Relaxed structures: amorphous B55C45 at 2.836 g/cm³

A learned potential made each cell by melting and quenching, and DFT then relaxed it at 0 K.

A cell of the glass, at a fixed density (B54C44), relaxed in r2SCAN+rVV10:
98
Lattice="8.6679 0 0 0 8.6679 0 0 0 8.6679" pbc="T T T"
C 7.699 8.616 0.088
C 5.536 3.997 0.33
C 5.291 0.982 0.492
B 6.047 2.381 0.51
B 4.013 4.231 0.51
B 2.484 1.185 0.813
B 3.015 2.8 0.842
B 0.154 3.102 0.826
B 0.361 8.577 0.761
B 6.451 0.098 0.979
B 0.499 4.877 1.078
C 3.142 5.508 1.095
B 5.423 6.568 1.197
B 4.101 1.496 1.343
B 1.469 2.405 1.43
B 7.891 5.854 1.45
B 7.385 2.466 1.575
B 6.312 3.823 1.672
C 7.963 4.051 1.943
C 1.896 5.033 1.904
C 4.037 6.338 1.904
C 3.149 0.423 2.094
C 6.676 6.441 2.133
C 0.531 8.351 2.243
B 2.305 3.562 2.292
B 0.485 6.818 2.258
B 3.944 7.815 2.298
C 6.493 7.955 2.309
B 4.031 3.082 2.371
B 1.672 0.747 2.453
B 7.77 0.138 2.678
C 7.517 1.639 2.918
C 1.508 2.242 3.011
B 3.934 1.473 3.101
B 5.386 4.034 3.05
C 1.465 5.993 3.064
C 5.217 8.179 3.128
B 4.414 5.522 3.275
B 6.104 5.636 3.345
C 8.274 4.004 3.396
C 2.866 2.651 3.513
B 0.104 2.431 3.666
C 5.109 0.803 3.913
B 0.578 5.032 3.889
C 6.372 1.7 4.025
B 5.318 6.983 4.049
B 2.359 6.728 4.111
B 6.934 4.197 4.162
C 5.894 3.118 4.362
C 3.479 5.659 4.528
B 0.599 0.204 4.656
C 2.09 8.136 4.801
B 6.918 6.886 4.866
C 8.239 7.644 4.865
B 3.068 2.925 5.01
C 0.174 1.695 5.085
C 2.999 4.448 5.184
B 7.353 1.378 5.25
C 6.824 5.376 5.289
C 4.781 0.251 5.373
C 0.612 4.908 5.397
B 0.949 7.375 5.548
C 5.494 7.553 5.488
B 3.21 0.256 5.727
B 5.249 3.563 5.682
B 4.505 6.253 5.729
C 1.801 4.599 6.037
C 2.771 1.823 6.058
C 5.576 5.077 6.136
C 8.06 5.072 6.087
B 1.224 1.821 6.197
B 7.084 7.817 6.267
B 5.557 1.146 6.371
C 6.981 0.661 6.574
C 5.171 2.52 6.797
B 2.072 5.934 6.965
C 1.031 7.051 7.048
B 3.669 2.595 7.052
C 3.538 6.509 7.062
B 8.273 6.521 7.082
B 7.718 4.19 7.353
B 5.001 6.054 7.382
C 0.666 1.246 7.52
C 3.409 7.959 7.504
B 1.749 4.296 7.584
C 7.916 0.962 7.675
B 6.223 3.147 7.712
B 1.922 8.108 7.695
B 6.264 4.837 7.895
C 3.063 3.587 8.082
B 7.156 7.269 8.078
B 3.052 5.374 8.236
B 4.717 8.418 8.236
C 0.349 4.207 8.279
B 7.637 2.398 8.387
B 7.853 5.54 8.442
C 5.633 7.059 8.38
C 1.426 0.635 8.546

A cell of the glass, at a fixed density (B56C46), relaxed in r2SCAN+rVV10:
102
Lattice="8.7848 0 0 0 8.7848 0 0 0 8.7848" pbc="T T T"
C 2.681 1.295 0.058
B 2.313 6.674 0.104
B 1.845 4.02 0.234
C 7.458 5.939 0.158
B 3.965 4.883 0.384
B 0.14 3.894 0.62
C 0.11 2.176 0.828
C 2.506 5.305 0.76
B 5.032 7.647 0.801
B 6.557 8.552 0.786
B 2.885 2.736 0.873
B 6.646 6.892 1.015
B 3.241 7.851 1.095
B 1.13 8.192 1.078
C 2.378 0.387 1.174
C 8.267 5.169 1.214
B 4.89 1.863 1.37
C 6.378 2.698 1.38
C 1.265 2.956 1.38
C 4.997 4.979 1.51
B 7.617 1.805 1.682
B 5.246 0.319 1.933
B 6.248 4.152 1.924
C 5.362 6.353 1.897
B 7.621 7.829 2.135
C 6.987 0.457 2.178
C 3.829 2.846 2.183
C 2.084 5.697 2.199
B 0.504 6.08 2.154
C 0.306 7.663 2.337
B 4.413 7.503 2.356
C 7.392 5.05 2.516
C 4.563 4.111 2.647
B 2.512 0.829 2.67
C 6.645 6.398 2.675
B 2.782 7.158 2.675
B 5.498 2.798 2.752
B 1.363 2.866 2.997
C 2.961 2.233 3.245
B 1.238 4.656 3.233
B 6.187 0.717 3.482
C 8.56 5.162 3.501
B 2.798 5.603 3.64
C 2.375 8.405 3.566
C 0.154 2.154 3.749
B 0.875 8.151 3.841
B 4.739 8.403 3.772
C 3.991 4.639 3.894
C 6.064 2.166 4.057
C 6.804 6.937 4.074
B 2.707 3.566 4.198
B 7.566 2.551 4.387
B 8.17 6.219 4.547
C 6.154 8.162 4.456
C 3.414 8.559 4.669
B 0.233 0.973 4.831
B 3.571 2.147 4.818
C 4.929 4.98 5.066
B 2.233 6.471 5.061
C 0.641 7.057 5.063
C 5.108 2.313 5.259
B 0.578 2.669 5.303
B 6.403 5.771 5.346
C 2.995 0.979 5.533
C 1.982 3.386 5.62
C 6.449 0.033 5.716
C 3.434 7.366 5.677
C 7.946 3.257 5.759
B 7.921 4.814 5.835
B 0.436 8.399 5.825
B 2.326 4.876 5.851
B 0.955 5.848 5.939
B 4.662 6.391 5.882
C 7.91 0.455 5.97
B 5.207 3.709 6.044
B 1.58 0.932 6.128
C 5.437 1.083 6.212
B 3.901 4.975 6.324
B 4.023 0.54 6.575
C 5.996 6.483 6.847
B 7.054 2.796 6.926
C 0.085 5.309 7.026
B 6.508 7.917 7.02
C 3.305 8.083 7.135
B 2.046 3.151 7.256
B 1.707 8.362 7.28
B 7.844 1.125 7.416
B 6.12 1.387 7.625
C 6.081 3.851 7.552
B 4.532 6.011 7.633
C 1.604 1.546 7.737
B 4.547 4.261 7.674
B 0.645 4.123 7.828
B 6.518 5.337 7.851
C 6.847 0.086 8.145
B 8.66 6.465 8.101
C 3.41 3.332 8.224
C 0.239 1.654 8.284
C 3.813 7.284 8.346
C 1.01 7.489 8.426
B 4.078 1.933 8.565
B 5.772 2.589 8.695

A cell of the glass, at a fixed density (B54C44), relaxed in r2SCAN+rVV10:
98
Lattice="8.6679 0 0 0 8.6679 0 0 0 8.6679" pbc="T T T"
C 1.431 4.805 0.114
B 1.41 1.791 0.191
B 0.716 7.077 0.177
C 3.897 1.392 0.254
C 8.096 3.133 0.443
B 1.972 8.431 0.351
B 5.488 8.618 0.436
B 2.762 3.937 0.471
B 7.348 8.555 0.599
B 7.016 3.979 1.207
C 4.075 4.858 1.202
C 7.343 5.511 1.161
B 3.852 6.418 1.234
C 0.568 2.565 1.289
B 0.331 5.444 1.259
B 2.437 7.311 1.631
B 5.375 7.271 1.602
C 3.669 1.088 1.735
B 1.393 3.882 1.704
C 2.392 0.27 1.891
B 7.454 0.844 2.031
B 3.204 3.751 2.06
C 1.089 6.658 2.116
B 4.922 0.153 2.201
C 6.671 6.491 2.205
C 6.023 1.297 2.3
C 3.966 2.383 2.415
C 5.396 2.492 2.401
C 0.049 1.693 2.458
C 6.151 3.685 2.514
B 7.479 7.857 2.537
B 1.02 0.477 2.571
B 5.02 4.725 2.561
B 3.921 7.443 2.656
B 0.818 5.177 2.819
C 0.336 7.751 2.774
B 6.429 0.391 3.421
B 2.123 4.179 3.37
B 3.457 3.058 3.699
B 6.913 5.978 3.725
C 8.277 2.389 3.76
B 7.105 3.645 3.833
C 8.253 4.987 3.851
C 4.697 5.365 3.91
B 2.241 5.888 3.872
C 3.711 6.48 3.914
B 0.447 3.701 3.966
B 0.555 7.89 4.268
B 1.876 2.752 4.376
C 1.326 6.658 4.85
B 3.994 7.695 4.826
C 6.531 0.884 4.9
B 1.833 1.089 4.854
B 4.374 3.848 4.899
C 7.984 1.55 4.982
B 0.155 5.742 5.109
C 0.358 0.488 5.191
C 6.143 3.654 5.24
B 5.64 5.218 5.158
C 2.866 0.027 5.339
B 6.919 6.716 5.343
B 5.629 2.115 5.473
C 6.468 8.218 5.745
B 1.934 3.449 5.907
B 2.186 7.282 5.944
C 5.074 7.695 5.932
C 3.435 4.004 6.201
B 8.105 2.484 6.326
C 8.029 6.003 6.314
C 5.177 6.183 6.416
B 4.192 0.256 6.469
C 0.142 0.05 6.64
C 4.617 1.758 6.574
B 3.742 5.439 6.681
B 2.55 0.389 6.797
C 0.734 3.166 6.805
C 3.46 2.672 6.92
B 6.741 3.702 6.866
B 8.435 7.294 7.011
B 7.226 8.649 7.069
B 1.863 2.071 7.197
C 2.642 6.412 7.178
C 7.673 4.995 7.357
B 1.171 0.562 7.707
C 5.544 6.026 7.925
B 0.162 4.074 7.969
B 5.25 1.894 8.12
C 1.599 6.014 8.065
C 6.575 0.798 8.227
B 7.092 2.41 8.173
C 5.794 3.393 8.162
B 3.66 8.661 8.154
C 2.981 2.55 8.398
C 7.054 5.941 8.401
C 7.795 7.309 8.422
B 5.097 4.626 8.637
B 3.099 7.131 8.567
B 4.789 7.167 8.652

A cell of the glass, at a fixed density (B56C46), relaxed in r2SCAN+rVV10:
102
Lattice="8.7848 0 0 0 8.7848 0 0 0 8.7848" pbc="T T T"
B 4.794 6.474 0.035
B 1.742 0.051 0.208
C 7.491 6.492 0.241
B 7.027 0.604 0.325
C 7.797 3.322 0.385
C 1.282 7.244 0.354
B 8.274 1.724 0.46
B 2.084 2.371 0.503
B 6.358 4.006 0.518
B 4.046 7.927 0.481
C 6.285 5.703 0.747
C 5.519 1.332 0.871
C 5.147 2.832 0.924
B 0.044 6.593 1.023
B 1.848 4.86 1.075
B 2.514 6.833 1.181
B 8.638 3.742 1.571
C 2.215 0.253 1.766
B 6.251 0.413 1.832
C 7.829 0.714 1.751
C 0.442 5.13 1.849
B 5.411 6.451 1.793
C 2.509 1.728 1.901
C 2.93 5.516 1.88
C 3.304 8.032 1.879
B 4.877 3.776 2.301
C 4.305 5.313 2.282
B 8.375 2.123 2.415
B 1.195 2.612 2.386
C 5.86 7.854 2.507
B 8.65 8.272 2.489
B 8.543 6.418 2.704
B 3.658 2.071 2.883
B 1.662 4.996 2.94
C 1.324 8.665 2.948
B 7.185 7.45 3.145
C 3.626 7.674 3.339
B 1.059 1.291 3.429
C 5.827 3.506 3.53
C 1.708 3.565 3.523
B 7.326 2.864 3.567
B 4.099 6.182 3.582
C 4.675 1.12 3.731
C 4.922 8.376 3.68
C 3.161 3.194 3.825
B 7.445 5.966 3.937
C 1.771 6.049 4.143
C 0.457 6.499 4.075
B 2.258 7.994 4.099
B 5.827 2.054 4.158
B 6.923 4.474 4.212
B 8.166 8.336 4.253
B 3.697 1.818 4.698
C 7.027 7.316 4.765
C 0.98 1.706 4.885
C 0.901 3.293 4.851
B 5.357 4.218 4.916
B 8.106 3.495 5.003
B 3.57 4.083 5.035
C 4.323 5.531 4.995
B 5.564 7.857 5.043
C 8.452 0.8 5.133
B 7.36 1.869 5.063
B 8.428 6.84 5.283
B 2.587 5.633 5.372
C 2.119 8.436 5.715
C 1.872 1.191 5.973
B 1.733 3.943 6.01
B 6.729 4.326 5.989
C 6.143 1.789 6.106
C 3.206 1.915 6.183
C 3.237 3.431 6.355
B 5.045 6.155 6.373
C 4.803 7.896 6.388
B 7.568 2.912 6.528
C 0.799 7.918 6.458
C 8.596 0.257 6.569
C 5.935 3.047 6.702
C 0.164 6.454 6.663
C 3.254 7.955 6.694
B 1.405 5.49 6.813
B 5.578 0.54 6.875
C 6.46 5.571 6.852
B 2.837 6.455 7.007
B 0.876 1.195 7.202
B 7.363 0.048 7.468
B 7.636 6.278 7.492
B 3.641 1.417 7.616
C 1.221 4.086 7.573
C 4.045 5.685 7.649
B 3.65 4.153 7.69
B 1.307 6.977 7.67
B 8.63 3.333 7.802
B 5.579 7.998 7.878
B 5.59 5.106 8.046
B 5.233 3.413 8.089
C 3.159 8.731 8.108
B 4.757 0.592 8.506
C 6.997 7.796 8.494
C 0.934 1.512 8.652
C 2.259 3.884 8.701
B 3.762 2.798 8.752

A cell of the glass, at a fixed density (B54C44), relaxed in r2SCAN+rVV10:
98
Lattice="8.6679 0 0 0 8.6679 0 0 0 8.6679" pbc="T T T"
B 4.882 0.36 0.019
C 6.072 2.713 0.236
C 2.83 1.28 0.29
B 0.407 3.705 0.407
C 8.641 5.339 0.385
C 2.715 6.181 0.52
C 1.787 7.356 0.542
B 4.531 6.442 0.989
B 4.786 4.73 1.05
B 6.308 5.539 1.261
B 5.296 7.96 1.285
C 7.979 7.967 1.318
B 0.188 6.565 1.471
B 2.4 2.224 1.553
B 3.956 0.559 1.671
B 0.316 1.741 1.738
C 0.99 3.073 1.735
B 5.937 2.468 1.792
B 3.3 5.558 1.757
B 1.652 8.098 1.939
C 0.269 0.305 1.985
C 6.615 7.933 2.051
C 4.755 1.639 2.449
B 3.938 4.048 2.452
B 5.725 4.286 2.48
C 6.677 6.47 2.468
C 3.438 2.541 2.663
B 3.91 7.001 2.666
C 3.004 8.292 2.671
C 6.766 3.091 2.914
C 0.745 3.919 2.969
C 0.668 6.462 2.981
B 6.635 0.093 3.344
B 7.916 3.988 3.397
C 1.311 5.24 3.371
B 3.346 5.466 3.468
B 0.029 0.481 3.62
B 7.785 6.374 3.609
C 5.462 1.127 3.687
B 6.037 5.661 3.71
B 4.765 4.572 3.853
B 2.66 2.387 4.064
B 1.061 3.02 4.217
B 0.483 7.574 4.154
B 3.435 8.327 4.183
B 6.119 2.475 4.344
B 1.298 1.361 4.412
B 4.579 6.18 4.445
C 7.592 8.069 4.363
C 7.367 5.049 4.509
C 2.146 5.166 4.527
C 4.804 0.238 4.555
B 8.485 1.813 4.778
C 5.039 3.578 5.009
C 2.276 3.738 5.067
C 1.319 7.408 5.441
C 7.184 2.222 5.519
B 3.682 3.001 5.546
B 6.587 4.069 5.538
C 2.635 8.196 5.535
B 2.585 1.158 5.65
C 7.04 8.116 5.74
C 1.786 6.025 5.758
B 5.445 8.631 5.904
C 0.968 1.272 6.007
B 7.838 5.576 6.018
B 1.07 3.76 6.101
C 4.426 5.908 6.073
C 0.652 5.198 6.41
B 6.71 1.047 6.522
B 5.038 4.473 6.54
C 7.128 6.913 6.49
B 5.456 6.944 6.629
B 1.162 8.515 6.606
C 3.575 1.968 6.686
B 7.774 3.098 6.723
C 3.009 6.204 6.722
C 0.653 2.444 6.795
C 3.082 7.735 6.934
B 4.912 1.151 7.015
B 4.501 8.156 7.24
B 6.801 4.555 7.277
B 1.519 3.076 7.899
B 1.112 4.962 7.937
C 7.461 0.836 8.017
B 8.412 2.14 8.034
C 2.991 2.508 8.017
C 2.703 5.347 7.974
C 6.962 7.032 7.99
B 3.641 4.062 8.122
B 0.72 7.854 8.132
B 5.265 3.859 8.212
B 2.257 8.559 8.165
C 6.055 1.365 8.304
B 7.387 3.363 8.389
B 5.357 7.331 8.413
C 7.885 8.148 8.482
C 7.204 5.593 8.554

A cell of the glass, at a fixed density (B56C46), relaxed in r2SCAN+rVV10:
102
Lattice="8.7848 0 0 0 8.7848 0 0 0 8.7848" pbc="T T T"
C 5 8.156 0.04
B 0.167 0.61 0.134
B 3.606 1.906 0.09
B 1.994 1.241 0.161
C 0.727 2.234 0.238
B 5.762 3.806 0.304
B 4.945 0.894 0.597
C 6.794 2.76 0.856
B 3.812 3.451 0.863
C 2.763 4.622 0.954
C 5.478 5.352 0.997
B 7.177 7.25 1.036
B 0.098 4.586 1.228
C 8.749 7.102 1.2
B 2.632 7.514 1.324
B 4.269 7.874 1.376
C 0.038 8.497 1.449
B 2.98 0.598 1.5
C 5.958 1.764 1.607
B 0.694 3.015 1.622
B 4.049 5.302 1.583
B 4.231 2.024 1.732
B 7.761 3.433 1.838
C 6.577 6.021 1.791
B 1.717 4.306 2.028
C 0.224 5.932 2.106
C 7.694 5.162 2.272
B 3.686 6.763 2.66
C 0.179 0.403 2.76
C 3.418 1.336 2.881
C 6.376 1.754 2.934
B 0.054 2.032 2.863
B 6.404 7.188 2.901
B 4.949 7.974 2.974
C 2.178 7.205 3.053
C 7.412 2.736 3.242
B 1.351 3.094 3.341
B 4.184 5.146 3.346
C 1.086 6.135 3.308
B 7.053 4.28 3.383
B 1.634 8.689 3.355
C 1.686 4.747 3.624
C 2.769 2.451 3.681
C 4.338 0.462 3.816
B 5.123 6.47 3.941
C 8.24 8.773 3.956
B 5.501 1.389 4.078
C 5.733 4.842 4.066
C 7.519 7.549 4.118
C 3.619 3.53 4.191
B 8.635 6.382 4.229
B 8.531 2.614 4.444
C 2.963 4.779 4.372
B 5.018 3.495 4.719
B 2.563 7.689 4.746
C 1.938 0.301 4.816
B 2.519 1.725 5.02
C 3.522 0.18 5.073
B 0.616 3.943 5.092
B 8.36 0.956 5.208
C 5.769 2.339 5.283
C 8.629 5.305 5.291
C 5.384 7.128 5.298
C 6.73 7.664 5.476
B 5.995 4.948 5.683
B 7.298 2.234 5.754
B 2.71 5.376 5.795
B 1.139 0.84 6.045
C 2.326 6.81 5.966
B 0.816 6.386 6.054
C 7.423 5.271 6.16
B 7.123 0.345 6.308
B 5.349 1.299 6.315
C 2.035 2.116 6.368
C 4.065 0.4 6.539
C 1.386 3.433 6.486
C 7.287 6.704 6.587
B 4.737 6.774 6.596
C 4.986 5.258 6.867
C 2.404 4.466 6.972
C 8.685 7.107 7.023
B 0.003 8.652 7.133
C 7.59 2.884 7.175
B 3.871 4.257 7.24
B 2.796 1.23 7.384
B 6.601 1.619 7.416
B 2.791 7.333 7.411
B 7.53 4.462 7.539
C 4.252 7.936 7.473
B 0.349 3.274 7.707
B 4.977 1.855 7.905
B 6.596 6.697 7.942
B 1.579 8.723 7.899
B 7.398 0.328 8.082
C 4.471 3.257 8.22
B 5.958 5.232 8.215
B 1.925 4.968 8.394
B 0.44 6.488 8.436
C 0.223 4.831 8.496
B 7.785 2.038 8.606
C 1.962 7.134 8.672
C 6.498 8.013 8.742
